Relaxed structures from a DFT study of Sc on Si's site at the triple Shockley stacking fault (5,3) on (0001) in SiC (P63mc); 4H polytype

They can include metastable forms, forms that only their symmetry keeps from distorting, and reference structures, such as a clean host or a free molecule. Many lattices were held, and may come from another functional. Learned potentials proposed many of the starting structures, and made any amorphous part.

A periodic cell with the fault and a point defect at one site (144 C, 1 Sc and 143 Si atoms, charge -1), relaxed in r2SCAN:
288
Lattice="9.2277 -5.3276 0 0 10.6552 0 -1.538 -0.8879 30.1988" pbc="T T T"
Si 4.614 -2.664 0.011
Si 7.69 -2.664 0.013
Si 0.001 0 0.011
Si 3.076 0 0.01
Si 6.152 0 0.01
Si 1.538 2.664 0.01
Si 4.614 2.664 0.009
Si 7.69 2.664 0.01
Si 0 5.328 0.011
Si 3.076 5.328 0.01
Si 6.152 5.328 0.01
Si 1.538 7.991 0.013
C 4.615 -2.663 1.906
C 7.691 -2.663 1.907
C 0.002 0.001 1.905
C 3.077 0 1.905
C 6.153 0 1.905
C 1.539 2.664 1.905
C 4.615 2.664 1.905
C 7.691 2.664 1.905
C 0.001 5.328 1.906
C 3.077 5.328 1.905
C 6.153 5.328 1.905
C 1.54 7.992 1.907
Si 6.153 -3.551 2.528
Si 1.54 -0.887 2.527
Si 4.615 -0.887 2.527
Si 7.691 -0.887 2.528
Si 0.002 1.776 2.528
Si 3.078 1.776 2.527
Si 6.153 1.776 2.527
Si 1.54 4.44 2.527
Si 4.615 4.44 2.527
Si 7.691 4.44 2.527
Si 0.001 7.104 2.528
Si 3.077 7.104 2.528
C 6.154 -3.551 4.414
C 1.54 -0.888 4.414
C 4.616 -0.888 4.414
C 7.691 -0.887 4.414
C 0.002 1.776 4.414
C 3.078 1.776 4.413
C 6.154 1.776 4.414
C 1.54 4.44 4.413
C 4.616 4.44 4.413
C 7.692 4.44 4.414
C 0.002 7.104 4.414
C 3.078 7.104 4.414
Si 7.692 -4.44 5.045
Si 3.078 -1.776 5.045
Si 6.153 -1.776 5.045
Si 1.54 0.888 5.045
Si 4.615 0.888 5.045
Si 7.691 0.888 5.045
Si 0.002 3.552 5.045
Si 3.078 3.552 5.045
Si 6.154 3.552 5.045
Si 1.54 6.216 5.045
Si 4.616 6.215 5.045
Si 0.002 8.88 5.045
C 7.691 -4.44 6.936
C 3.077 -1.776 6.936
C 6.153 -1.776 6.936
C 1.539 0.888 6.935
C 4.615 0.888 6.935
C 7.691 0.888 6.936
C 0.001 3.552 6.936
C 3.077 3.551 6.935
C 6.153 3.552 6.936
C 1.539 6.215 6.935
C 4.615 6.215 6.935
C 0.001 8.879 6.936
Si 6.153 -3.552 7.562
Si 1.539 -0.888 7.562
Si 4.615 -0.888 7.562
Si 7.691 -0.888 7.562
Si 0.002 1.776 7.562
Si 3.077 1.776 7.563
Si 6.153 1.776 7.562
Si 1.539 4.439 7.562
Si 4.615 4.439 7.562
Si 7.691 4.44 7.562
Si 0.001 7.103 7.562
Si 3.077 7.103 7.562
C 6.153 -3.552 9.444
C 1.539 -0.888 9.445
C 4.614 -0.888 9.445
C 7.69 -0.888 9.445
C 0.001 1.776 9.445
C 3.077 1.776 9.446
C 6.152 1.776 9.445
C 1.539 4.439 9.445
C 4.614 4.439 9.445
C 7.691 4.44 9.445
C 0.001 7.103 9.444
C 3.077 7.103 9.445
Si 4.615 -2.664 10.074
Si 7.691 -2.664 10.074
Si 0.002 0 10.076
Si 3.077 0 10.077
Si 6.152 0 10.076
Si 1.539 2.663 10.077
Si 4.615 2.663 10.077
Si 7.69 2.663 10.075
Si 0.001 5.327 10.074
Si 3.077 5.326 10.076
Si 6.152 5.327 10.074
Si 1.539 7.992 10.074
C 4.615 -2.663 11.955
C 7.691 -2.665 11.955
C 0.002 0 11.958
C 3.077 0 11.959
C 6.151 0 11.958
C 1.539 2.663 11.959
C 4.614 2.663 11.959
C 7.69 2.663 11.955
C 0.002 5.327 11.955
C 3.076 5.326 11.958
C 6.152 5.327 11.955
C 1.539 7.992 11.955
Si 7.689 -4.441 12.587
Si 3.077 -1.776 12.589
Si 6.154 -1.777 12.587
Si 1.541 0.889 12.594
Si 4.613 0.889 12.594
Si 7.692 0.886 12.587
Si 3.077 3.549 12.594
Si 0 3.552 12.589
Si 6.153 3.552 12.589
Si 1.539 6.217 12.587
Si 4.614 6.217 12.587
Si -0.001 8.878 12.587
C 7.687 -4.443 14.464
C 3.077 -1.776 14.468
C 6.157 -1.778 14.464
C 1.54 0.889 14.476
C 4.613 0.889 14.476
C 7.694 0.885 14.464
C 3.077 3.55 14.476
C 0.001 3.551 14.468
C 6.152 3.551 14.468
C 1.539 6.22 14.465
C 4.614 6.22 14.465
C -0.003 8.878 14.464
Si 6.153 -3.552 15.101
Si 1.533 -0.892 15.098
Si 4.62 -0.892 15.098
Si 7.692 -0.889 15.103
Si -0.005 1.773 15.098
Si 3.076 1.776 15.13
Si 6.158 1.773 15.097
Si 1.538 4.446 15.098
Si 4.615 4.446 15.098
Si 7.689 4.438 15.103
Si 0.001 7.103 15.101
Si 3.077 7.105 15.103
C 6.152 -3.552 16.979
C 1.526 -0.898 16.967
C 4.627 -0.898 16.967
C 7.692 -0.889 16.985
C -0.014 1.77 16.967
C 3.076 1.775 17.029
C 6.167 1.77 16.967
C 7.688 4.438 16.985
C 1.536 4.455 16.967
C 4.616 4.455 16.967
C 0 7.103 16.979
C 3.076 7.105 16.985
Si 4.618 -2.669 17.624
Si 7.684 -2.665 17.624
Si 0.001 0 17.617
Si 3.076 -0.048 17.615
Si 6.151 0 17.616
Si 1.497 2.687 17.615
Si 4.655 2.687 17.615
Si 7.696 2.663 17.624
Si -0.002 5.333 17.624
Si 3.076 5.326 17.616
Si 6.154 5.333 17.624
Si 1.535 7.987 17.624
C 3.075 -0.234 19.43
C 1.335 2.78 19.43
C 4.816 2.78 19.43
C 4.627 -2.701 19.515
C 7.651 -2.658 19.515
C 0.007 0.003 19.508
C 6.145 0.003 19.508
C 7.728 2.67 19.516
C 3.076 5.319 19.508
C -0.026 5.357 19.515
C 6.177 5.357 19.516
C 1.524 7.954 19.515
Si 6.151 -3.552 20.144
Si 1.539 -0.925 20.125
Si 4.613 -0.925 20.125
Si 7.682 -0.884 20.133
Si -0.031 1.794 20.125
Sc 3.076 1.775 20.062
Si 6.183 1.794 20.125
Si 7.698 4.444 20.133
Si 1.506 4.456 20.125
Si 4.646 4.456 20.125
Si 0 7.103 20.144
Si 3.075 7.094 20.133
C 6.151 -3.553 22.036
C 1.536 -0.89 22.027
C 4.614 -0.89 22.027
C 7.688 -0.888 22.028
C -0.003 1.775 22.027
C 6.153 1.775 22.027
C 1.536 4.44 22.027
C 4.614 4.441 22.027
C 7.69 4.44 22.028
C -0.001 7.103 22.036
C 3.075 7.101 22.028
C 3.075 1.775 22.203
Si 3.075 -1.775 22.647
Si 0.001 3.55 22.647
Si 6.15 3.55 22.647
Si 7.691 -4.44 22.652
Si 6.15 -1.775 22.652
Si 1.543 0.89 22.673
Si 4.608 0.89 22.673
Si 7.687 0.888 22.652
Si 3.075 3.545 22.673
Si 1.538 6.213 22.652
Si 4.612 6.213 22.652
Si 0.001 8.88 22.652
C 7.688 -4.443 24.548
C 3.075 -1.775 24.544
C 6.154 -1.777 24.548
C 7.691 0.885 24.548
C 0 3.551 24.544
C 6.15 3.551 24.544
C 1.538 6.217 24.547
C 4.612 6.217 24.548
C -0.003 8.878 24.548
C 1.521 0.878 24.571
C 4.63 0.878 24.57
C 3.075 3.57 24.57
Si 4.614 -2.662 25.17
Si 7.691 -2.666 25.17
Si -0.007 -0.004 25.184
Si 3.076 0.001 25.175
Si 6.157 -0.004 25.183
Si 1.539 2.663 25.175
Si 4.612 2.663 25.175
Si 7.688 2.661 25.17
Si 0.002 5.327 25.17
Si 3.075 5.334 25.183
Si 6.149 5.327 25.17
Si 1.537 7.993 25.17
C 4.614 -2.663 27.071
C 7.69 -2.666 27.071
C -0.006 -0.004 27.08
C 3.076 -0.001 27.074
C 6.157 -0.003 27.08
C 1.537 2.664 27.074
C 4.614 2.664 27.074
C 7.689 2.662 27.071
C 0.001 5.327 27.071
C 3.076 5.334 27.08
C 6.15 5.327 27.071
C 1.537 7.993 27.071
Si 7.687 -4.441 27.692
Si 3.076 -1.776 27.69
Si 6.154 -1.778 27.692
Si 1.536 0.887 27.69
Si 4.615 0.887 27.69
Si 7.692 0.887 27.692
Si 0 3.551 27.69
Si 3.076 3.553 27.69
Si 6.151 3.551 27.69
Si 1.537 6.218 27.692
Si 4.614 6.218 27.692
Si -0.002 8.878 27.692
C 7.689 -4.439 29.583
C 3.076 -1.776 29.581
C 6.152 -1.777 29.583
C 1.538 0.888 29.582
C 4.615 0.888 29.582
C 7.691 0.888 29.583
C 0 3.552 29.581
C 3.076 3.552 29.582
C 6.153 3.552 29.581
C 1.537 6.216 29.583
C 4.615 6.216 29.583
C 0 8.878 29.583

A periodic cell with the fault and a point defect at one site (144 C, 1 Sc and 143 Si atoms, charge -1), relaxed in r2SCAN:
288
Lattice="9.2277 -5.3276 0 0 10.6552 0 -1.538 -0.8879 30.1988" pbc="T T T"
Si 7.684 -2.664 0.011
Si 0.001 0.001 0.004
Si 3.076 -0.046 0.002
Si 6.151 0.001 0.004
Si 9.225 0.006 0.011
Si 1.497 2.688 0.002
Si 4.654 2.688 0.002
Si 7.695 2.664 0.011
Si 3.076 5.327 0.004
Si 6.154 5.333 0.011
Si 1.534 7.988 0.011
Si 4.617 7.988 0.011
C 3.076 -0.231 1.818
C 1.337 2.78 1.818
C 4.815 2.781 1.818
C 4.627 -2.7 1.902
C 7.651 -2.657 1.902
C 0.007 0.004 1.896
C 6.145 0.004 1.896
C 7.728 2.671 1.902
C 3.076 5.321 1.896
C -0.025 5.358 1.902
C 6.177 5.358 1.902
C 1.525 7.956 1.902
Si 6.151 -3.551 2.53
Si 1.539 -0.923 2.513
Si 4.613 -0.924 2.512
Si 7.682 -0.883 2.521
Si -0.031 1.796 2.512
Sc 3.076 1.777 2.457
Si 6.182 1.796 2.512
Si 7.697 4.445 2.521
Si 1.506 4.457 2.512
Si 4.646 4.457 2.512
Si 0 7.104 2.529
Si 3.076 7.095 2.521
C 6.152 -3.551 4.42
C 1.537 -0.889 4.414
C 4.615 -0.889 4.413
C 7.689 -0.887 4.415
C -0.002 1.776 4.414
C 6.154 1.776 4.413
C 1.537 4.441 4.414
C 4.615 4.442 4.413
C 7.692 4.441 4.415
C 0 7.104 4.42
C 3.076 7.102 4.415
C 3.076 1.776 4.597
Si 7.691 -4.438 5.043
Si 3.076 -1.774 5.04
Si 6.15 -1.775 5.043
Si 7.689 0.889 5.043
Si 0.002 3.551 5.04
Si 6.15 3.551 5.04
Si 1.538 6.214 5.043
Si 4.614 6.214 5.043
Si 0.002 8.88 5.043
Si 1.541 0.89 5.065
Si 4.611 0.89 5.065
Si 3.076 3.549 5.065
C 7.687 -4.442 6.943
C 3.076 -1.774 6.943
C 6.154 -1.778 6.943
C 7.692 0.886 6.943
C 0.002 3.55 6.943
C 6.15 3.55 6.943
C 1.537 6.218 6.943
C 4.614 6.218 6.943
C -0.002 8.877 6.943
C 1.52 0.877 6.966
C 4.632 0.877 6.966
C 3.076 3.572 6.966
Si 3.076 1.776 7.548
Si 6.152 -3.552 7.56
Si 1.534 -0.891 7.569
Si 4.618 -0.891 7.568
Si 7.691 -0.889 7.561
Si -0.004 1.773 7.569
Si 6.156 1.773 7.569
Si 1.538 4.444 7.569
Si 4.614 4.444 7.569
Si 7.688 4.438 7.561
Si 0 7.103 7.56
Si 3.076 7.105 7.56
C 6.151 -3.553 9.455
C 1.538 -0.892 9.46
C 4.613 -0.893 9.46
C 7.689 -0.889 9.455
C -0.004 1.777 9.46
C 3.076 1.775 9.452
C 6.155 1.777 9.46
C 1.534 4.441 9.46
C 4.617 4.441 9.46
C 7.69 4.439 9.455
C 0 7.102 9.455
C 3.076 7.102 9.455
Si 4.613 -2.666 10.079
Si 7.688 -2.664 10.078
Si 0 -0.001 10.077
Si 3.076 0 10.076
Si 6.151 -0.001 10.077
Si 1.539 2.663 10.076
Si 4.613 2.663 10.076
Si 7.691 2.664 10.078
Si -0.002 5.327 10.079
Si 3.076 5.326 10.078
Si 6.153 5.327 10.078
Si 1.538 7.989 10.079
C 4.614 -2.666 11.97
C 7.689 -2.664 11.97
C 0 -0.001 11.97
C 3.076 -0.001 11.969
C 6.152 -0.001 11.969
C 1.538 2.663 11.969
C 4.614 2.663 11.969
C 7.691 2.664 11.97
C -0.001 5.327 11.97
C 3.076 5.327 11.97
C 6.153 5.327 11.97
C 1.538 7.989 11.97
Si 7.69 -4.44 12.592
Si 3.076 -1.777 12.591
Si 6.151 -1.777 12.592
Si 1.538 0.887 12.591
Si 4.614 0.887 12.591
Si 7.689 0.887 12.592
Si 0 3.551 12.591
Si 3.076 3.55 12.591
Si 6.152 3.551 12.591
Si 1.538 6.214 12.592
Si 4.614 6.214 12.592
Si 0.001 8.879 12.592
C 7.69 -4.44 14.482
C 3.076 -1.777 14.481
C 6.152 -1.777 14.482
C 1.538 0.887 14.481
C 4.614 0.887 14.481
C 7.69 0.887 14.482
C 0 3.551 14.481
C 3.076 3.551 14.482
C 6.152 3.551 14.481
C 1.538 6.215 14.482
C 4.614 6.214 14.482
C 0.001 8.879 14.482
Si 6.152 -3.553 15.105
Si 1.539 -0.889 15.105
Si 4.614 -0.889 15.105
Si 7.69 -0.889 15.105
Si 0.001 1.775 15.105
Si 3.076 1.775 15.105
Si 6.152 1.775 15.105
Si 1.538 4.439 15.105
Si 4.614 4.439 15.105
Si 7.69 4.439 15.105
Si 0 7.103 15.105
Si 3.076 7.103 15.105
C 6.153 -3.552 16.992
C 1.539 -0.888 16.992
C 4.614 -0.888 16.992
C 7.691 -0.888 16.992
C 0.001 1.776 16.992
C 3.076 1.775 16.992
C 6.152 1.775 16.992
C 1.539 4.439 16.992
C 4.614 4.439 16.992
C 7.691 4.439 16.992
C 0.001 7.103 16.992
C 3.077 7.103 16.992
Si 4.615 -2.664 17.623
Si 7.691 -2.664 17.623
Si 0.001 0 17.623
Si 3.077 0 17.623
Si 6.152 -0.001 17.623
Si 1.539 2.663 17.623
Si 4.614 2.663 17.623
Si 7.69 2.663 17.623
Si 0.001 5.327 17.623
Si 3.076 5.327 17.623
Si 6.152 5.327 17.623
Si 1.539 7.991 17.623
C 4.614 -2.664 19.513
C 7.69 -2.664 19.513
C 0.001 0 19.513
C 3.076 0 19.514
C 6.152 -0.001 19.513
C 1.538 2.664 19.514
C 4.614 2.663 19.513
C 7.69 2.664 19.513
C 0.001 5.328 19.513
C 3.076 5.328 19.513
C 6.152 5.327 19.513
C 1.538 7.992 19.513
Si 6.152 -3.552 20.139
Si 1.538 -0.888 20.14
Si 4.614 -0.888 20.14
Si 7.69 -0.888 20.139
Si 0 1.775 20.14
Si 3.076 1.776 20.14
Si 6.152 1.775 20.139
Si 1.538 4.439 20.14
Si 4.614 4.439 20.139
Si 7.69 4.439 20.139
Si 0 7.104 20.139
Si 3.076 7.104 20.139
C 6.152 -3.553 22.021
C 1.537 -0.888 22.023
C 4.613 -0.888 22.022
C 7.69 -0.889 22.021
C 0 1.776 22.023
C 3.075 1.775 22.023
C 6.151 1.775 22.021
C 1.537 4.439 22.022
C 4.613 4.439 22.021
C 7.689 4.439 22.022
C -0.001 7.104 22.021
C 3.075 7.104 22.021
Si 7.69 -4.44 22.653
Si 3.076 -1.776 22.653
Si 6.152 -1.776 22.651
Si 1.537 0.888 22.654
Si 4.613 0.887 22.653
Si 7.689 0.888 22.65
Si 0 3.551 22.653
Si 3.075 3.551 22.653
Si 6.151 3.551 22.651
Si 1.537 6.216 22.651
Si 4.613 6.215 22.65
Si -0.001 8.88 22.653
C 7.689 -4.441 24.535
C 3.076 -1.775 24.535
C 6.152 -1.777 24.53
C 1.537 0.888 24.535
C 4.613 0.887 24.535
C 7.689 0.888 24.53
C 0 3.552 24.535
C 3.074 3.552 24.535
C 6.15 3.551 24.53
C 1.537 6.217 24.53
C 4.613 6.215 24.53
C -0.001 8.88 24.535
Si 4.615 -2.665 25.168
Si 7.689 -2.664 25.17
Si 0.001 0.001 25.175
Si 3.074 0.001 25.175
Si 6.153 -0.001 25.167
Si 1.537 2.662 25.175
Si 4.613 2.664 25.17
Si 7.687 2.663 25.168
Si 0 5.33 25.167
Si 3.075 5.33 25.168
Si 6.15 5.326 25.168
Si 1.537 7.991 25.17
C 4.618 -2.665 27.051
C 7.69 -2.664 27.055
C 0.001 0.001 27.063
C 3.074 0.001 27.063
C 6.155 -0.003 27.051
C 1.537 2.662 27.063
C 4.613 2.664 27.055
C 7.685 2.662 27.051
C 0.001 5.333 27.051
C 3.074 5.333 27.051
C 6.148 5.325 27.051
C 1.537 7.992 27.055
Si 7.684 -4.443 27.683
Si 3.081 -1.779 27.683
Si 6.154 -1.777 27.689
Si 1.537 0.888 27.715
Si 4.619 0.885 27.683
Si 7.689 0.888 27.686
Si -0.001 3.558 27.683
Si 3.076 3.558 27.683
Si 6.149 3.551 27.689
Si 1.537 6.218 27.689
Si 4.613 6.216 27.686
Si -0.006 8.876 27.683
C 7.675 -4.445 29.552
C 3.088 -1.785 29.552
C 6.153 -1.777 29.57
C 1.538 0.888 29.614
C 4.628 0.883 29.552
C 7.689 0.888 29.564
C -0.002 3.568 29.552
C 3.078 3.568 29.552
C 6.15 3.551 29.571
C 1.538 6.218 29.57
C 4.614 6.216 29.564
C -0.012 8.87 29.552

A periodic cell with the fault and a point defect at one site (144 C, 1 Sc and 143 Si atoms, charge -1), relaxed in r2SCAN:
288
Lattice="9.2277 -5.3276 0 0 10.6552 0 -1.538 -0.8879 30.1988" pbc="T T T"
Si 4.625 -2.669 0.003
Sc 0.001 0.001 0.01
Si 6.153 0.001 0.005
Si 4.605 2.659 0.003
Si 0.001 5.341 0.003
Si 3.077 5.329 0.005
C 4.617 -2.663 1.903
C 7.695 -2.66 1.903
C 3.078 -0.003 1.904
C 6.153 0.001 1.906
C 1.536 2.668 1.903
C 4.614 2.664 1.903
C 7.687 2.667 1.904
C 0.001 5.331 1.903
C 3.077 5.329 1.906
C 6.153 5.325 1.903
C 1.543 7.995 1.903
C 0.002 0.002 2.119
Si 6.157 -3.553 2.517
Si 4.614 -0.888 2.524
Si 7.693 -0.887 2.524
Si 3.074 1.775 2.517
Si 6.153 1.779 2.524
Si 1.538 4.441 2.524
Si 4.616 4.44 2.524
Si 0.001 7.11 2.517
Si 3.078 7.106 2.524
Si 1.539 -0.886 2.561
Si 0.001 1.777 2.561
Si 7.692 4.442 2.561
C 6.155 -3.552 4.416
C 4.617 -0.889 4.42
C 7.692 -0.883 4.42
C 3.075 1.776 4.416
C 6.149 1.776 4.42
C 1.538 4.445 4.42
C 4.613 4.438 4.42
C 0.001 7.108 4.416
C 3.081 7.104 4.42
C 1.558 -0.897 4.453
C 0.001 1.799 4.453
C 7.672 4.43 4.453
Si 6.156 -1.775 5.043
Si 4.613 0.887 5.043
Si 7.69 0.892 5.043
Si 3.074 3.552 5.043
Si 1.54 6.22 5.043
Si 4.617 6.214 5.043
Si 7.692 -4.439 5.052
Si 3.085 -1.779 5.06
Si 1.538 0.889 5.052
Si 6.144 3.548 5.06
Si 0.001 3.563 5.059
Si 0.001 8.882 5.052
C 7.689 -4.438 6.95
C 6.154 -1.775 6.943
C 4.613 0.887 6.943
C 7.689 0.891 6.943
C 3.074 3.552 6.943
C 1.539 6.218 6.943
C 4.615 6.215 6.943
C 3.083 -1.779 6.955
C 1.539 0.889 6.95
C 6.145 3.548 6.955
C 0 3.561 6.954
C 0 8.879 6.95
Si 6.152 -3.551 7.564
Si 1.54 -0.888 7.564
Si 4.617 -0.888 7.566
Si 7.689 -0.884 7.566
Si 0 1.779 7.565
Si 3.076 1.776 7.564
Si 6.149 1.775 7.566
Si 1.538 4.443 7.566
Si 4.611 4.439 7.566
Si 7.688 4.439 7.565
Si 0 7.105 7.564
Si 3.078 7.102 7.566
C 6.151 -3.551 9.455
C 1.538 -0.888 9.456
C 4.615 -0.887 9.457
C 7.688 -0.887 9.457
C 0 1.777 9.456
C 3.076 1.777 9.455
C 6.151 1.775 9.457
C 1.539 4.441 9.457
C 4.612 4.441 9.456
C 7.689 4.44 9.456
C 0 7.103 9.455
C 3.076 7.103 9.457
Si 4.614 -2.663 10.078
Si 7.689 -2.663 10.077
Si 0 0 10.077
Si 3.076 0.001 10.078
Si 6.152 0 10.08
Si 1.538 2.665 10.078
Si 4.614 2.664 10.078
Si 7.689 2.664 10.078
Si 0 5.328 10.078
Si 3.076 5.328 10.08
Si 6.151 5.328 10.077
Si 1.538 7.992 10.077
C 4.613 -2.663 11.968
C 7.689 -2.664 11.967
C 0 0 11.967
C 3.076 0.001 11.967
C 6.152 0 11.969
C 1.538 2.664 11.967
C 4.614 2.664 11.968
C 7.689 2.664 11.967
C 0 5.328 11.968
C 3.076 5.328 11.969
C 6.151 5.328 11.967
C 1.538 7.992 11.967
Si 7.689 -4.44 12.591
Si 3.075 -1.775 12.591
Si 6.152 -1.776 12.592
Si 1.537 0.888 12.591
Si 4.613 0.888 12.592
Si 7.69 0.888 12.592
Si -0.001 3.552 12.591
Si 3.075 3.552 12.592
Si 6.152 3.552 12.591
Si 1.537 6.216 12.592
Si 4.614 6.216 12.592
Si 0 8.88 12.591
C 7.69 -4.44 14.478
C 3.076 -1.776 14.479
C 6.152 -1.776 14.479
C 1.538 0.888 14.479
C 4.614 0.888 14.479
C 7.69 0.888 14.479
C 0 3.552 14.478
C 3.076 3.552 14.479
C 6.152 3.552 14.479
C 1.538 6.216 14.479
C 4.614 6.216 14.479
C 0 8.88 14.478
Si 6.152 -3.552 15.104
Si 1.538 -0.888 15.104
Si 4.614 -0.888 15.104
Si 7.69 -0.888 15.104
Si 0 1.776 15.104
Si 3.076 1.776 15.104
Si 6.152 1.776 15.104
Si 1.538 4.44 15.104
Si 4.614 4.44 15.104
Si 7.69 4.44 15.104
Si 0 7.104 15.104
Si 3.076 7.104 15.104
C 6.153 -3.552 16.989
C 1.538 -0.888 16.989
C 4.614 -0.888 16.988
C 7.69 -0.888 16.988
C 0 1.776 16.988
C 3.076 1.776 16.989
C 6.152 1.776 16.989
C 1.539 4.44 16.988
C 4.615 4.44 16.989
C 7.69 4.44 16.989
C 0.001 7.104 16.989
C 3.076 7.104 16.988
Si 4.614 -2.664 17.621
Si 7.69 -2.664 17.621
Si 0 0 17.621
Si 3.076 0 17.621
Si 6.152 0 17.62
Si 1.538 2.664 17.62
Si 4.614 2.664 17.621
Si 7.69 2.664 17.621
Si 0 5.328 17.621
Si 3.077 5.328 17.621
Si 6.152 5.327 17.621
Si 1.538 7.992 17.621
C 4.615 -2.664 19.508
C 7.69 -2.664 19.51
C 0 0 19.51
C 3.076 0 19.508
C 6.152 0 19.508
C 1.538 2.663 19.508
C 4.614 2.664 19.51
C 7.69 2.664 19.51
C 0 5.328 19.508
C 3.077 5.327 19.508
C 6.152 5.327 19.51
C 1.539 7.991 19.51
Si 6.152 -3.552 20.138
Si 1.538 -0.888 20.138
Si 4.614 -0.888 20.134
Si 7.69 -0.888 20.137
Si 0 1.775 20.138
Si 3.076 1.775 20.137
Si 6.152 1.776 20.138
Si 1.538 4.439 20.134
Si 4.614 4.439 20.138
Si 7.69 4.439 20.139
Si 0 7.103 20.138
Si 3.077 7.103 20.137
C 6.152 -3.552 22.018
C 1.538 -0.889 22.018
C 4.614 -0.888 22.012
C 7.69 -0.888 22.017
C 0 1.775 22.018
C 3.075 1.775 22.017
C 6.152 1.776 22.018
C 1.538 4.439 22.012
C 4.614 4.439 22.018
C 7.69 4.439 22.019
C 0 7.103 22.018
C 3.077 7.103 22.017
Si 3.078 -1.776 22.647
Si 6.15 -1.775 22.647
Si 4.613 0.885 22.647
Si 0.001 3.553 22.647
Si 3.074 3.552 22.647
Si 1.539 6.213 22.647
Si 7.69 -4.44 22.652
Si 1.538 0.887 22.651
Si 7.69 0.888 22.651
Si 6.152 3.551 22.652
Si 4.614 6.215 22.651
Si 0 8.879 22.652
C 7.69 -4.437 24.531
C 3.082 -1.775 24.523
C 6.149 -1.771 24.523
C 1.538 0.888 24.531
C 4.612 0.884 24.524
C 7.69 0.889 24.53
C 0.003 3.556 24.523
C 3.071 3.552 24.523
C 6.15 3.551 24.531
C 1.541 6.211 24.523
C 4.615 6.215 24.531
C 0.003 8.878 24.531
Si 4.617 -2.664 25.168
Si 7.69 -2.652 25.156
Si 0 0 25.173
Si 3.075 -0.002 25.168
Si 6.151 0.003 25.168
Si 1.536 2.664 25.168
Si 4.605 2.658 25.156
Si 7.69 2.664 25.173
Si 0.002 5.33 25.168
Si 3.078 5.325 25.168
Si 6.153 5.328 25.173
Si 1.548 7.986 25.156
C 7.691 -2.637 27.025
C 4.592 2.652 27.025
C 1.561 7.979 27.025
C 4.622 -2.664 27.056
C -0.001 0 27.058
C 3.072 -0.006 27.056
C 6.15 0.008 27.056
C 1.531 2.663 27.056
C 7.691 2.667 27.058
C 0.004 5.336 27.056
C 3.082 5.322 27.056
C 6.155 5.327 27.058
Si 7.69 -4.405 27.678
Si 3.083 -1.783 27.687
Si 6.156 -1.766 27.687
Si 1.533 0.885 27.691
Si 4.605 0.887 27.687
Si 7.691 0.896 27.691
Si 3.07 3.545 27.687
Si 6.123 3.535 27.678
Si -0.002 3.562 27.687
Si 1.548 6.214 27.687
Si 4.621 6.213 27.691
Si 0.03 8.863 27.678
C 7.691 -4.234 29.5
C 5.976 3.451 29.5
C 0.178 8.779 29.5
C 3.112 -1.785 29.573
C 6.144 -1.74 29.573
C 1.531 0.884 29.575
C 4.589 0.864 29.573
C 7.691 0.899 29.575
C 3.042 3.543 29.573
C 0.01 3.587 29.573
C 1.564 6.192 29.573
C 4.623 6.212 29.576
Si 6.162 -3.517 30.192
Si 1.565 -0.911 30.192
Si -0.007 1.811 30.192
Si 6.119 1.767 30.193
Si 4.59 4.416 30.192
Si 0.035 7.095 30.192
